Relaxed point defects in BeSiN2 (Pna21)

Each is one defect in a periodic cell, named by the atoms that it adds and removes. Nearby atoms may have rearranged, and its site needn't be the most stable one. Unless it was free, the lattice is the bulk crystal's, which may come from another functional.

C in place of one N atom (Be80CN159Si80, atomic moments summing to 0.6 μB), relaxed in r2SCAN:
320
Lattice="-4.9707 0 -14.0188 4.9707 11.4828 -9.3458 4.9707 -11.4828 -9.3458" pbc="T T T"
Be 4.553 -0.736 -30.372
N 4.546 -0.744 -28.598
N 4.565 2.145 -28.597
Be 2.899 -3.592 -28.038
Si 2.906 -0.723 -28.038
Be 5.378 0.711 -28.025
Be 2.895 2.142 -28.026
Si 2.906 5.026 -28.03
N 2.908 -3.607 -26.263
N 5.364 -2.173 -26.291
N 2.877 -0.702 -26.289
N 5.391 0.731 -26.257
N 2.902 2.133 -26.256
N 2.875 5.041 -26.284
Si 2.063 -5.024 -25.704
Si 4.549 -3.59 -25.702
Be 2.073 -2.152 -25.7
Be 4.558 -0.723 -25.699
Si 2.06 0.716 -25.7
Si 4.548 2.152 -25.705
Be 2.071 3.589 -25.697
Si 2.062 6.46 -25.699
N 2.079 -7.876 -23.956
N 2.095 -5.042 -23.954
N 4.58 -3.571 -23.954
N 2.093 0.7 -23.952
N 7.065 0.698 -23.957
N 4.579 2.17 -23.955
N 2.094 6.444 -23.952
N 2.065 -2.134 -23.927
N 4.55 -0.738 -23.927
N 2.064 3.608 -23.925
Be 0.405 -10.763 -23.371
Si 0.423 -7.904 -23.427
Si 2.909 -6.462 -23.37
Be 0.414 -5.023 -23.365
Be 2.9 -3.589 -23.365
Si 5.396 -2.152 -23.367
Si 0.424 -2.149 -23.367
Si 2.909 -0.718 -23.365
Be 0.413 0.721 -23.365
Be 5.384 0.719 -23.367
Be 2.899 2.152 -23.365
Si 0.423 3.589 -23.367
Si 5.394 3.588 -23.369
Si 2.91 5.024 -23.366
Be 0.414 6.461 -23.365
Si 0.423 9.33 -23.367
N 0.413 -10.776 -21.588
C 0.364 -7.902 -21.626
N 2.9 -6.422 -21.615
N 0.431 -4.971 -21.585
N 2.913 -3.597 -21.59
N 0.393 -2.154 -21.618
N 5.367 -2.167 -21.619
N 2.879 -0.697 -21.617
N 7.85 -0.701 -21.621
N 0.422 0.741 -21.592
N 5.39 0.736 -21.593
N 2.908 2.137 -21.591
N 0.392 3.573 -21.619
N 5.364 3.571 -21.62
N 2.879 5.042 -21.618
N 0.422 6.475 -21.591
N 2.907 7.878 -21.589
N 0.392 9.306 -21.619
Si -0.451 -9.375 -21.006
Be 2.161 -7.833 -20.968
Be -0.376 -6.376 -20.965
Si 2.07 -5.009 -21.026
Si -0.42 -3.567 -21.026
Si 4.553 -3.584 -21.03
Be 7.046 -2.15 -21.03
Be 2.074 -2.144 -21.028
Be -0.412 -0.71 -21.029
Be 4.559 -0.718 -21.029
Si 2.063 0.721 -21.03
Si 7.031 0.716 -21.035
Si -0.422 2.156 -21.031
Si 4.549 2.154 -21.031
Be 2.074 3.592 -21.029
Be -0.412 5.022 -21.03
Be 4.56 5.022 -21.029
Si 2.063 6.46 -21.03
Si -0.422 7.89 -21.03
Be 2.072 9.334 -21.03
N 4.551 -6.474 -19.253
N 2.096 -5.036 -19.277
N -0.391 -3.563 -19.277
N 4.58 -3.57 -19.281
N 2.064 -2.132 -19.254
N 7.034 -2.137 -19.256
N -0.42 -0.732 -19.254
N 4.549 -0.737 -19.255
N 2.095 0.702 -19.281
N 7.062 0.697 -19.286
N -0.391 2.172 -19.283
N 4.581 2.171 -19.282
N 2.065 3.608 -19.255
N 7.04 3.606 -19.255
N -0.419 5.005 -19.256
N 4.553 5.004 -19.255
N 2.096 6.441 -19.281
N -0.391 7.908 -19.281
N 2.065 9.348 -19.255
N 2.077 -7.87 -19.239
N -0.419 -6.459 -19.226
Be 2.9 -9.335 -18.687
Si 0.419 -7.9 -18.706
Si 2.914 -6.448 -18.68
Be 0.415 -5.012 -18.678
Be 5.387 -5.019 -18.692
Be -2.072 -3.587 -18.689
Be 2.9 -3.585 -18.69
Si 5.394 -2.152 -18.693
Si 0.424 -2.147 -18.69
Si -2.061 -0.716 -18.695
Si 2.909 -0.716 -18.693
Si 7.878 -0.72 -18.696
Be 0.414 0.723 -18.692
Be 5.383 0.718 -18.694
Be 7.874 2.145 -18.697
Be -2.071 2.151 -18.697
Be 2.901 2.153 -18.693
Si 0.424 3.589 -18.694
Si 5.399 3.589 -18.693
Si -2.061 5.024 -18.698
Si 2.912 5.023 -18.694
Be 0.415 6.459 -18.692
Be 2.9 7.892 -18.693
Si 0.424 9.326 -18.693
N 0.392 -7.914 -16.952
N -2.092 5.044 -16.951
N 2.906 -9.35 -16.919
N 2.879 -6.437 -16.938
N 0.423 -5 -16.91
N 5.393 -5.005 -16.919
N -2.064 -3.606 -16.915
N 2.907 -3.604 -16.916
N 7.878 -3.609 -16.919
N 0.392 -2.168 -16.942
N 5.362 -2.171 -16.944
N -2.092 -0.7 -16.947
N 2.874 -0.7 -16.945
N 7.844 -0.709 -16.946
N 0.422 0.738 -16.918
N 5.38 0.728 -16.919
N -2.062 2.132 -16.926
N 2.907 2.136 -16.918
N 7.855 2.113 -16.916
N 0.393 3.572 -16.946
N 5.368 3.57 -16.944
N 2.881 5.041 -16.945
N 0.424 6.477 -16.918
N 5.402 6.475 -16.918
N 2.911 7.874 -16.919
Si 2.061 -10.768 -16.358
Be 2.07 -7.893 -16.359
Be -0.411 -6.462 -16.357
Be 4.56 -6.459 -16.354
Si 2.062 -5.018 -16.352
Si 7.034 -5.024 -16.359
Si -0.424 -3.586 -16.353
Si 4.548 -3.589 -16.357
Be 7.042 -2.156 -16.356
Be -2.897 -2.15 -16.356
Be 2.071 -2.149 -16.354
Be -0.413 -0.717 -16.355
Be 4.551 -0.723 -16.355
Si -2.909 0.718 -16.363
Si 2.062 0.72 -16.357
Si 7.017 0.702 -16.355
Si -0.423 2.153 -16.359
Si 4.548 2.152 -16.358
Be -2.892 3.589 -16.373
Be 2.073 3.591 -16.357
Be 7.053 3.582 -16.354
Be -0.412 5.023 -16.357
Be 4.563 5.021 -16.356
Si 2.065 6.459 -16.358
Si 4.553 7.892 -16.358
Be 2.075 9.33 -16.357
N 4.579 -9.314 -14.614
N 2.063 -7.875 -14.587
N -0.421 -6.477 -14.582
N 4.55 -6.477 -14.584
N 2.093 -5.039 -14.606
N 7.064 -5.042 -14.611
N -0.393 -3.569 -14.605
N 4.578 -3.572 -14.609
N -2.906 -2.132 -14.581
N 2.063 -2.135 -14.58
N 7.033 -2.139 -14.581
N -0.422 -0.735 -14.581
N 4.547 -0.739 -14.581
N -2.879 0.703 -14.613
N 2.093 0.701 -14.608
N 7.057 0.692 -14.606
N -0.392 2.171 -14.609
N 4.58 2.17 -14.609
N 2.065 3.608 -14.582
N 7.04 3.607 -14.578
N -0.419 5.007 -14.583
N 4.552 5.004 -14.582
N 2.096 6.442 -14.609
N 4.582 7.911 -14.61
N 2.066 9.347 -14.583
Be 2.894 -9.332 -14.028
Si 5.394 -7.895 -14.028
Si 2.907 -6.46 -14.024
Be 0.413 -5.021 -14.018
Be 5.385 -5.021 -14.022
Be -2.073 -3.588 -14.017
Be 2.898 -3.59 -14.017
Si 0.422 -2.151 -14.019
Si 5.393 -2.154 -14.02
Si -2.064 -0.714 -14.021
Si 2.906 -0.718 -14.02
Be 0.412 0.721 -14.021
Be 5.38 0.717 -14.017
Be -2.077 2.158 -14.028
Be 2.899 2.152 -14.02
Si 0.424 3.59 -14.023
Si 5.397 3.588 -14.021
Si 2.911 5.023 -14.022
Be 0.416 6.462 -14.02
Be 5.385 6.46 -14.019
Be 2.901 7.893 -14.021
Si 2.91 10.764 -14.023
N 2.9 -9.352 -12.261
N 5.363 -7.915 -12.282
N 2.875 -6.442 -12.278
N 5.394 -5.003 -12.25
N 0.391 -2.168 -12.271
N 5.362 -2.17 -12.272
N -2.093 -0.692 -12.272
N 2.874 -0.699 -12.272
N 0.391 3.574 -12.273
N 5.363 3.571 -12.272
N 2.879 5.042 -12.273
N 5.365 9.312 -12.274
N 0.422 -5.004 -12.244
N 2.908 -3.607 -12.243
N 0.417 0.74 -12.246
N 5.39 0.735 -12.244
N 2.905 2.135 -12.246
N -2.08 2.152 -12.242
N 0.428 6.484 -12.246
N 5.393 6.478 -12.245
N 2.91 7.878 -12.247
Si 4.543 -9.342 -11.711
Be 2.075 -7.895 -11.686
Be 4.555 -6.458 -11.7
Si 2.063 -5.024 -11.684
Si -0.422 -3.588 -11.683
Si 4.549 -3.589 -11.683
Be 2.072 -2.152 -11.683
Be -0.415 -0.718 -11.683
Be 4.556 -0.719 -11.684
Si -2.919 0.722 -11.682
Si 2.061 0.72 -11.685
Si -0.424 2.157 -11.685
Si 4.547 2.153 -11.685
Be 2.074 3.591 -11.684
Be -0.397 5.034 -11.682
Be 4.559 5.022 -11.684
Si 2.068 6.462 -11.685
Si 4.55 7.895 -11.685
Be 4.559 10.762 -11.686
N 4.571 -9.33 -9.977
N 4.549 -6.469 -9.94
N 2.097 -5.044 -9.934
N -0.39 -3.572 -9.935
N 4.581 -3.569 -9.934
N 2.065 -2.134 -9.909
N -0.422 -0.736 -9.91
N 4.549 -0.734 -9.91
N -2.879 0.702 -9.933
N 2.092 0.702 -9.937
N -0.392 2.172 -9.938
N 4.579 2.171 -9.936
N 2.064 3.608 -9.91
N 4.55 5.005 -9.91
N 2.095 6.443 -9.937
N 4.58 7.911 -9.936
N 4.548 10.743 -9.912
Si 2.922 -6.462 -9.35
Be 0.418 -5.024 -9.347
Be 2.9 -3.591 -9.346
Si 0.424 -2.153 -9.349
Si -2.063 -0.718 -9.348
Si 2.908 -0.717 -9.35
Be 0.413 0.719 -9.348
Be 2.899 2.152 -9.348
Si 0.424 3.59 -9.348
Si 2.91 5.024 -9.35
Be 2.9 7.893 -9.347
N 2.903 -6.445 -7.596
N 2.911 -3.603 -7.571
N 0.394 -2.172 -7.601
N -2.092 -0.702 -7.601
N 2.879 -0.698 -7.601
N 0.422 0.736 -7.575
N 2.908 2.136 -7.575
N 0.391 3.572 -7.601
N 2.878 5.041 -7.602
Si 2.074 -5.024 -7.009
Be 2.073 -2.149 -7.011
Be -0.412 -0.721 -7.013
Si 2.063 0.719 -7.015
Si -0.423 2.152 -7.014
Be 2.073 3.59 -7.013
N 2.096 -5.04 -5.261
N 2.095 0.701 -5.268
N 2.065 -2.133 -5.237
N -0.42 -0.738 -5.241
N 2.065 3.608 -5.24
Si 0.424 -2.153 -4.676
Be 0.415 0.716 -4.683
N 0.424 0.728 -2.916

One interstitial Na atom (Be32N64NaSi32, charge +1), loosely relaxed in r2SCAN:
129
Lattice="0 5.7414 -9.3458 0 -5.7414 -9.3458 -9.9413 5.7414 0" pbc="T T T"
N -7.109 5.045 -16.956
N -2.071 2.133 -16.913
N -4.587 3.569 -16.929
N -9.533 6.477 -16.901
Si -2.909 0.714 -16.35
Be -0.423 -0.723 -16.348
Si -5.404 2.146 -16.348
Be -7.884 3.583 -16.345
N -0.423 -0.743 -14.579
N -2.879 0.695 -14.603
N -5.374 2.169 -14.591
N -0.4 2.164 -14.594
N -7.88 3.59 -14.561
N -2.906 3.607 -14.59
N -5.406 5.011 -14.581
N -7.889 6.403 -14.527
Si -2.057 -0.725 -14.022
Be -4.547 0.701 -14.037
Be -2.075 2.15 -14.02
Be -7.055 2.15 -14.037
Si -9.532 3.579 -14.024
Si -4.541 3.601 -14.044
Si -7.039 5.009 -13.994
Be -9.549 6.446 -13.98
N -2.079 -0.718 -12.273
N -4.525 0.708 -12.268
N -9.561 3.562 -12.277
N -4.563 3.587 -12.306
N -7.058 5.034 -12.254
N -2.096 5.032 -12.262
N -9.563 9.301 -12.254
N -2.067 2.131 -12.248
N -9.529 6.464 -12.219
N -4.551 6.465 -12.218
N -7.036 7.862 -12.227
N -7.039 2.118 -12.14
Si -5.316 2.149 -11.771
Si -0.433 -3.601 -11.682
Be -2.893 -2.161 -11.661
Be -5.381 -0.733 -11.676
Be -0.418 -0.73 -11.668
Si -7.923 0.631 -11.746
Si -2.88 0.7 -11.708
Si -0.433 2.139 -11.67
Be -2.892 3.591 -11.679
Be -7.933 3.669 -11.73
Be -5.382 5.019 -11.668
Si -7.885 6.453 -11.666
Be -7.102 2.254 -10.231
N -7.892 0.635 -10.015
N -2.839 0.684 -9.956
N -5.309 2.202 -10.047
N -7.906 3.639 -9.957
N -0.39 -3.587 -9.933
N -2.91 -2.141 -9.893
N -5.416 -0.751 -9.896
N -0.42 -0.757 -9.895
N -0.419 2.146 -9.922
N -2.911 3.601 -9.899
N -5.399 5 -9.894
N -0.43 4.99 -9.898
N -7.855 6.426 -9.918
N -2.883 6.435 -9.92
N -5.375 7.904 -9.917
N -7.923 9.265 -9.929
Si -7.11 -0.848 -9.397
Be -4.388 0.697 -9.432
Be -2.076 -3.603 -9.334
Si -4.549 -2.168 -9.332
Si -2.049 -0.738 -9.333
Be -9.539 0.709 -9.335
Be -2.07 2.149 -9.336
Si -9.523 3.569 -9.332
Si -4.548 3.596 -9.336
Si -7.035 5.017 -9.327
Si -2.069 5.018 -9.334
Be -9.534 6.443 -9.332
Be -4.561 6.457 -9.33
Be -7.051 7.847 -9.332
Si -9.559 9.3 -9.337
Na -6.271 1.026 -8.688
N -2.099 -0.699 -7.592
N -2.067 2.133 -7.564
N -9.555 3.566 -7.59
N -4.584 3.574 -7.581
N -7.07 5.034 -7.582
N -2.097 5.035 -7.589
N -9.525 6.47 -7.559
N -4.553 6.477 -7.558
N -7.044 7.872 -7.562
N -9.557 9.304 -7.593
N -4.538 0.773 -7.536
N -7.06 2.174 -7.254
Si -0.435 -3.589 -6.996
Be -2.896 -2.153 -7.006
Be -5.386 -0.733 -6.986
Be -0.417 -0.727 -6.999
Si -2.902 0.721 -6.987
Si -0.43 2.144 -7.003
Be -7.885 3.587 -6.951
Be -2.898 3.589 -6.997
Be -5.386 5.023 -7.001
Si -7.886 6.453 -6.999
Si -7.932 0.73 -6.906
Si -5.388 2.214 -6.863
N -0.402 2.161 -5.259
N -0.431 -0.743 -5.231
N -2.88 0.696 -5.242
N -5.328 2.171 -5.153
N -7.901 3.617 -5.185
N -2.906 3.603 -5.22
N -5.389 4.993 -5.227
N -7.846 6.44 -5.242
Si -2.065 -0.722 -4.666
Be -7.056 2.145 -4.651
Be -2.077 2.145 -4.659
Si -9.535 3.585 -4.655
Si -7.03 5.006 -4.677
Be -9.55 6.449 -4.683
Be -4.547 0.714 -4.63
Si -4.529 3.601 -4.619
N -2.071 2.127 -2.886
N -4.568 3.576 -2.881
N -7.052 5.002 -2.932
N -9.548 6.46 -2.925
Be -7.89 3.541 -2.362
Be -0.435 -0.738 -2.327
Si -2.91 0.708 -2.321
Si -5.395 2.145 -2.322

One interstitial Na atom (Be32N64NaSi32, charge -1), loosely relaxed in r2SCAN:
129
Lattice="0 5.7414 -9.3458 0 -5.7414 -9.3458 -9.9413 5.7414 0" pbc="T T T"
N -7.113 5.012 -16.973
N -2.073 2.147 -16.919
N -4.587 3.58 -16.95
N -9.544 6.481 -16.918
Be -0.432 -0.717 -16.364
Si -2.913 0.725 -16.359
Si -5.405 2.156 -16.36
Be -7.892 3.581 -16.348
N -0.423 -0.734 -14.586
N -2.88 0.703 -14.609
N -5.376 2.172 -14.614
N -0.401 2.168 -14.608
N -7.891 3.602 -14.582
N -2.917 3.611 -14.596
N -5.406 5.011 -14.6
N -7.862 6.435 -14.602
Si -2.059 -0.716 -14.023
Be -4.561 0.718 -14.024
Be -7.063 2.14 -14.002
Be -2.083 2.158 -14.021
Si -9.531 3.583 -14.023
Si -4.557 3.592 -14.035
Si -7.043 5.017 -14.016
Be -9.534 6.456 -14.002
N -2.086 -0.701 -12.279
N -4.545 0.721 -12.271
N -2.075 2.138 -12.255
N -9.566 3.562 -12.286
N -4.592 3.575 -12.307
N -7.06 5.022 -12.286
N -2.111 5.036 -12.271
N -4.531 6.505 -12.289
N -9.57 9.295 -12.269
N -7.051 2.097 -12.24
N -9.516 6.465 -12.231
N -7.038 7.843 -12.243
Si -0.427 -3.6 -11.684
Be -2.898 -2.153 -11.682
Be -5.4 -0.732 -11.696
Be -0.411 -0.732 -11.676
Si -7.909 0.668 -11.676
Si -2.905 0.716 -11.716
Si -5.396 2.147 -11.72
Si -0.44 2.132 -11.677
Be -7.884 3.569 -11.687
Be -5.36 5.062 -11.71
Be -2.947 3.596 -11.637
Si -7.869 6.416 -11.635
N -8.002 0.439 -10.001
N -2.836 0.689 -9.968
N -5.263 2.153 -10.027
N -7.96 3.631 -9.988
N -5.295 5.211 -10.032
N -0.407 -3.592 -9.937
N -2.912 -2.131 -9.909
N -5.445 -0.792 -9.933
N -0.432 -0.754 -9.909
N -0.448 2.126 -9.933
N -3 3.618 -9.875
N -0.48 4.951 -9.908
N -7.828 6.365 -9.9
N -2.856 6.466 -9.939
N -5.371 7.926 -9.94
N -7.95 9.16 -9.938
Be -4.368 0.779 -9.455
Be -2.065 -3.598 -9.352
Si -4.554 -2.157 -9.357
Si -7.16 -0.938 -9.44
Si -2.052 -0.729 -9.351
Be -9.555 0.664 -9.365
Be -2.125 2.19 -9.352
Si -9.523 3.572 -9.361
Be -4.528 6.515 -9.379
Si -9.588 9.274 -9.354
Si -4.788 3.691 -9.287
Si -6.873 4.897 -9.292
Si -2.122 4.998 -9.346
Be -9.502 6.418 -9.344
Be -7.06 7.784 -9.345
Be -6.771 2.858 -9.163
Na -6.276 0.872 -8.813
N -2.106 -0.691 -7.605
N -4.545 0.783 -7.566
N -2.073 2.141 -7.569
N -9.556 3.574 -7.601
N -2.093 5.055 -7.591
N -9.532 6.476 -7.564
N -4.548 6.499 -7.572
N -7.045 7.885 -7.569
N -9.569 9.304 -7.605
N -7.046 2.207 -7.474
N -4.517 3.625 -7.506
N -7.065 5.082 -7.523
Si -0.436 -3.58 -7.014
Be -2.905 -2.146 -7.015
Be -5.39 -0.739 -6.999
Be -0.419 -0.718 -7.012
Si -7.93 0.721 -6.987
Si -2.908 0.731 -7.006
Si -0.439 2.145 -7.013
Be -7.881 3.64 -6.964
Be -2.891 3.608 -6.995
Be -5.389 5.044 -6.97
Si -7.893 6.476 -6.996
Si -5.366 2.246 -6.934
N -2.882 0.702 -5.264
N -0.407 2.169 -5.268
N -0.437 -0.742 -5.237
N -5.361 2.186 -5.214
N -7.896 3.609 -5.209
N -2.899 3.609 -5.216
N -5.397 5.015 -5.212
N -7.872 6.452 -5.243
Si -2.076 -0.719 -4.67
Be -4.553 0.733 -4.67
Be -7.054 2.145 -4.651
Be -2.075 2.156 -4.664
Si -9.536 3.587 -4.665
Si -7.046 5.028 -4.672
Be -9.545 6.461 -4.667
Si -4.538 3.608 -4.649
N -2.066 2.138 -2.902
N -4.575 3.576 -2.913
N -7.073 5.002 -2.936
N -9.549 6.465 -2.918
Be -7.898 3.529 -2.373
Be -0.44 -0.732 -2.326
Si -2.909 0.723 -2.338
Si -5.396 2.148 -2.341

One interstitial Au atom (AuBe32N64Si32, charge +3), loosely relaxed in r2SCAN:
129
Lattice="0 5.7414 -9.3458 0 -5.7414 -9.3458 -9.9413 5.7414 0" pbc="T T T"
N -4.53 3.58 -16.974
N -7.048 4.977 -16.958
N -2.093 2.08 -16.938
N -9.501 6.46 -16.932
Be -0.41 -0.749 -16.379
Si -2.894 0.678 -16.369
Si -5.318 2.175 -16.394
Be -7.848 3.613 -16.375
N -0.412 -0.746 -14.605
N -2.867 0.679 -14.622
N -0.391 2.122 -14.612
N -5.354 2.154 -14.642
N -7.862 3.591 -14.573
N -2.878 3.589 -14.611
N -5.363 4.993 -14.608
N -7.839 6.422 -14.617
Be -6.996 2.169 -14.054
Si -9.521 3.598 -14.05
Si -6.991 5.023 -14.054
Si -2.054 -0.735 -14.034
Be -4.523 0.713 -14.032
Be -2.077 2.121 -14.021
Si -4.523 3.574 -14.046
Be -9.517 6.424 -14.023
N -2.07 -0.718 -12.291
N -4.536 0.723 -12.274
N -7.019 2.115 -12.275
N -2.045 2.119 -12.261
N -9.517 3.558 -12.286
N -4.55 3.554 -12.305
N -7.042 5.015 -12.291
N -2.056 5.026 -12.3
N -9.504 6.458 -12.264
N -4.52 6.46 -12.277
N -7.008 7.855 -12.272
N -9.538 9.282 -12.25
Be -7.844 3.556 -12.099
Si -0.419 -3.598 -11.693
Be -2.881 -2.168 -11.707
Be -5.343 -0.732 -11.684
Be -0.406 -0.717 -11.715
Si -7.86 0.701 -11.677
Si -2.896 0.704 -11.715
Si -5.359 2.143 -11.708
Si -0.42 2.112 -11.67
Be -2.873 3.57 -11.698
Be -5.33 5.003 -11.72
Si -7.866 6.449 -11.721
N -0.373 -3.599 -9.965
N -7.831 0.68 -9.95
N -2.875 0.699 -9.972
N -5.345 2.158 -9.97
N -5.335 4.989 -9.975
N -7.833 6.444 -9.972
N -2.848 6.42 -9.963
N -5.34 7.897 -9.963
N -2.887 -2.159 -9.945
N -5.374 -0.748 -9.925
N -0.42 -0.732 -9.946
N -0.368 2.133 -9.925
N -2.878 3.584 -9.931
N -0.398 4.983 -9.918
N -7.863 9.338 -9.944
Be -2.08 -3.623 -9.362
Si -4.524 -2.164 -9.377
Si -7.01 -0.745 -9.358
Si -2.089 -0.722 -9.412
Be -9.507 0.693 -9.358
Be -4.534 0.703 -9.367
Be -2.057 2.134 -9.364
Si -9.622 3.578 -9.364
N -7.858 3.619 -9.404
Si -4.516 3.565 -9.375
Si -2.042 5.001 -9.364
Si -6.919 5.123 -9.384
Be -9.506 6.428 -9.4
Be -4.503 6.461 -9.377
Be -6.998 7.936 -9.416
Si -9.496 9.308 -9.363
Be -6.954 2.033 -9.344
N -2.163 -0.704 -7.663
N -9.929 3.556 -7.657
N -6.769 5.376 -7.677
N -4.497 0.708 -7.597
N -6.864 1.844 -7.647
N -2.026 2.108 -7.589
N -4.555 3.555 -7.624
N -2.069 5.009 -7.614
N -4.496 6.492 -7.604
N -6.964 8.017 -7.626
N -9.517 9.276 -7.607
N -9.446 6.413 -7.503
Be -0.663 -0.799 -7.159
Au -7.865 3.641 -7.23
Si -7.73 6.64 -7.119
Si -0.49 -3.681 -7.004
Be -2.902 -2.184 -7.047
Be -5.351 -0.731 -7.042
Si -7.866 0.628 -7.015
Si -2.896 0.715 -7.031
Si -5.31 2.106 -7.019
Si -0.411 2.147 -7.009
Be -2.871 3.572 -7.03
Be -5.255 5.057 -7.016
Be -9.016 5.357 -6.091
N -0.384 -0.772 -5.254
N -2.843 0.687 -5.285
N -5.342 2.157 -5.278
N -0.38 2.163 -5.26
N -2.885 3.587 -5.259
N -5.354 4.995 -5.256
N -7.876 6.369 -5.34
N -7.875 3.609 -5.152
Si -2.073 -0.733 -4.688
Be -4.53 0.703 -4.687
Be -6.985 2.088 -4.672
Be -2.074 2.146 -4.681
Si -4.515 3.568 -4.685
Si -9.548 3.486 -4.607
Si -6.941 5.024 -4.64
Be -9.576 6.571 -4.542
N -2.04 2.121 -2.925
N -4.557 3.561 -2.944
N -7.043 5.035 -2.93
N -9.501 6.469 -2.893
Si -2.884 0.702 -2.359
Si -5.359 2.136 -2.364
Be -0.405 -0.74 -2.323
Be -7.843 3.567 -2.339

One interstitial Au atom (AuBe32N64Si32, charge +1), loosely relaxed in r2SCAN:
129
Lattice="0 5.7414 -9.3458 0 -5.7414 -9.3458 -9.9413 5.7414 0" pbc="T T T"
N -4.532 3.573 -16.967
N -7.047 4.994 -16.954
N -2.078 2.091 -16.936
N -9.5 6.466 -16.931
Be -0.395 -0.734 -16.374
Si -2.887 0.689 -16.372
Si -5.331 2.164 -16.389
Be -7.842 3.608 -16.369
N -0.405 -0.748 -14.602
N -2.861 0.683 -14.624
N -5.35 2.156 -14.638
N -0.385 2.158 -14.617
N -7.859 3.589 -14.597
N -2.873 3.594 -14.612
N -5.368 4.991 -14.607
N -7.825 6.428 -14.625
Si -4.52 3.577 -14.051
Si -2.049 -0.734 -14.042
Be -4.529 0.705 -14.039
Be -2.057 2.129 -14.032
Be -7.015 2.175 -14.032
Si -9.496 3.597 -14.031
Si -7.007 5.011 -14.044
Be -9.508 6.445 -14.042
N -2.079 -0.717 -12.298
N -4.532 0.722 -12.278
N -7.016 2.127 -12.279
N -2.046 2.117 -12.261
N -9.534 3.561 -12.29
N -4.545 3.553 -12.312
N -7.042 5.024 -12.297
N -2.064 5.023 -12.293
N -9.503 6.47 -12.272
N -4.517 6.462 -12.278
N -6.991 7.837 -12.215
N -9.573 9.285 -12.184
Si -0.421 -3.599 -11.712
Be -2.887 -2.174 -11.719
Be -5.346 -0.724 -11.67
Be -0.407 -0.718 -11.731
Si -7.849 0.724 -11.665
Si -2.9 0.706 -11.722
Si -5.366 2.143 -11.719
Si -0.426 2.111 -11.654
Be -7.845 3.581 -11.715
Be -2.875 3.57 -11.7
Be -5.341 5.005 -11.729
Si -7.862 6.442 -11.713
N -0.393 -3.611 -9.993
N -2.893 -2.164 -9.955
N -0.427 -0.73 -9.969
N -2.877 0.698 -9.979
N -5.336 2.156 -9.982
N -5.337 4.984 -9.991
N -7.847 6.44 -9.971
N -2.854 6.418 -9.962
N -5.369 -0.749 -9.913
N -7.841 0.685 -9.942
N -0.374 2.127 -9.91
N -7.862 3.603 -9.942
N -2.875 3.584 -9.93
N -0.401 4.984 -9.904
N -5.331 7.894 -9.947
N -7.859 9.338 -9.924
Si -9.534 3.562 -9.467
Be -2.059 -3.62 -9.366
Si -4.523 -2.166 -9.367
Si -7.013 -0.731 -9.352
Si -2.087 -0.73 -9.434
Be -9.511 0.703 -9.358
Be -4.543 0.71 -9.366
Be -7.001 2.109 -9.387
Be -2.057 2.131 -9.359
Si -4.521 3.569 -9.385
Si -6.973 5.033 -9.448
Si -2.044 5.003 -9.359
Be -9.502 6.422 -9.423
Be -4.522 6.441 -9.37
Be -7.005 7.91 -9.408
Si -9.494 9.308 -9.357
N -9.865 3.552 -7.795
N -6.813 5.283 -7.771
N -2.151 -0.703 -7.68
N -6.9 1.929 -7.704
N -4.505 0.717 -7.595
N -2.025 2.108 -7.587
N -4.547 3.555 -7.631
N -2.068 5.013 -7.611
N -4.5 6.484 -7.597
N -6.976 7.977 -7.615
N -9.519 9.277 -7.605
N -9.46 6.408 -7.507
Be -0.586 -0.782 -7.386
Si -7.708 6.552 -7.145
Si -0.446 -3.625 -7.034
Be -2.886 -2.182 -7.047
Be -5.36 -0.727 -7.037
Si -7.848 0.682 -7.035
Si -2.897 0.712 -7.036
Si -5.353 2.123 -7.042
Si -0.405 2.147 -7.003
Be -2.879 3.574 -7.033
Be -5.305 5.035 -7.049
Au -7.939 3.664 -6.892
Be -9.067 5.368 -6.091
N -2.838 0.681 -5.292
N -5.341 2.15 -5.286
N -0.372 2.164 -5.256
N -2.888 3.589 -5.261
N -5.365 4.996 -5.251
N -7.866 6.36 -5.332
N -0.365 -0.761 -5.175
N -7.828 3.546 -4.831
Si -2.05 -0.733 -4.688
Be -4.534 0.703 -4.697
Be -2.071 2.142 -4.69
Si -4.526 3.567 -4.693
Be -6.984 2.09 -4.616
Si -9.513 3.499 -4.553
Si -6.955 5.003 -4.593
Be -9.561 6.558 -4.535
N -2.049 2.114 -2.937
N -4.561 3.555 -2.946
N -7.008 5.073 -2.871
N -9.492 6.469 -2.888
Si -2.886 0.697 -2.36
Be -0.407 -0.741 -2.307
Si -5.357 2.128 -2.345
Be -7.84 3.576 -2.331
